Relaxed structures from a DFT study of the reaction O-H* + O-Si(SiCl3)Cl2* → (O)2Si(SiCl3)Cl* + HCl (later ligand exchange; following O-H* + Si2Cl6 → O-Si(SiCl3)Cl2* + HCl; the grafted Si is bonded to one O of the surface; SiCl3 = trichlorosilyl) on amorphous SiO2 with 4.1 OH per nm²

They can include metastable forms and reference structures, such as a clean host or a free molecule. Learned potentials proposed many of the starting structures, and made any amorphous part.

A slab (Cl4H10O60Si31), relaxed in r2SCAN+rVV10 with the first 34 atoms held:
105
Lattice="12.0481 0 0 -0.1842 12.0409 0 0 0 27.5" pbc="T T F"
H 6.495 8.504 6
H 1.397 2.37 6.221
H 5.891 4.253 6.189
H 11.44 11.547 6.235
O 0.269 11.591 6.618
O 0.771 2.226 6.933
O 8.161 3.645 7.092
H 10.633 4.226 7.212
Si 6.606 3.958 7.436
Si 6.571 8.685 7.449
Si 0.771 0.764 7.654
O 7.192 10.182 7.743
H 2.94 4.14 7.884
Si 9.444 3.98 8.027
O 5.941 2.668 8.148
O 7.549 7.546 8.092
O 5.076 8.57 8.086
O 2.237 0.405 8.21
O 6.488 5.182 8.481
O 9.145 0.083 8.704
O 11.695 0.874 8.784
O 9.067 5.368 8.81
O 3.884 10.753 8.875
O 9.703 2.679 8.951
Si 7.654 6.183 8.968
Si 7.948 10.878 9
Si 3.326 0.06 9.347
Si 10.2 1.178 9.301
Si 4.285 9.267 9.312
O 8.806 9.659 9.647
O 2.968 8.441 9.835
O 6.863 11.426 10.101
O 5.329 9.28 10.562
O 2.308 11.819 10.685
Si 3.046 4.288 9.311
O 3.069 5.885 9.41
O 4.464 1.164 9.653
Si 5.358 2.508 9.656
O 4.407 3.754 9.991
O 1.847 3.53 10.093
O 7.326 6.401 10.537
Si 2.853 7.001 10.524
O 6.516 2.584 10.789
O 10.343 1.113 10.898
O 1.369 6.713 11.124
Si 9.128 9.505 11.26
O 11.742 3.317 11.415
O 9.004 3.238 11.627
Si 1.311 3.274 11.599
O 4.105 7.02 11.566
O 9 7.967 11.677
O 10.531 10.112 11.747
Si 7.046 11.523 11.714
Si 10.43 2.465 11.79
Si 4.967 8.371 11.909
Si 7.615 2.454 11.958
Si 7.687 7.057 11.967
Si 1.972 0.231 12.143
O 7.963 0.875 12.072
O 8.03 10.326 12.121
O 1.888 1.87 12.201
O 0.308 11.725 12.404
O 1.751 4.539 12.543
O 6.398 7.921 12.494
Si 1.141 6.058 12.59
O 5.774 11.448 12.72
O 4.024 9.223 12.902
Si 11.336 10.662 13.039
O 8.055 6.026 13.144
O 11.678 5.939 13.177
O 10.636 2.04 13.311
O 2.692 11.526 13.265
O 7.162 2.864 13.461
O 1.842 7.194 13.524
O -0.029 9.34 13.694
Si 3.31 10.196 13.982
O 10.49 11.546 14.159
Si 1.028 8.313 14.401
Si 5.839 11.424 14.375
Si 10.34 1.067 14.539
Si 8.337 6.499 14.7
Si 7.366 2.001 14.828
Si 11.392 5.961 14.796
O 8.398 8.108 14.798
H 7.611 8.667 14.846
H 7.954 10.78 14.776
O 6.189 0.897 14.916
O 8.771 1.17 14.941
O 2.223 9.34 14.859
O 7.048 10.482 14.912
O 4.48 10.77 14.942
O 9.831 5.996 15.094
O 11.909 4.523 15.394
O 0.136 7.306 15.364
O 11.226 1.775 15.713
O 7.237 5.888 15.696
H 7.127 4.927 15.754
Cl 2.015 2.574 15.927
O 7.265 3.092 16.023
Si 0.055 3.092 16.147
H 7.764 2.945 16.833
Si 11.523 3.443 18.368
Cl 9.536 3.996 18.395
Cl 0.554 4.965 19.18
Cl 11.741 1.764 19.494
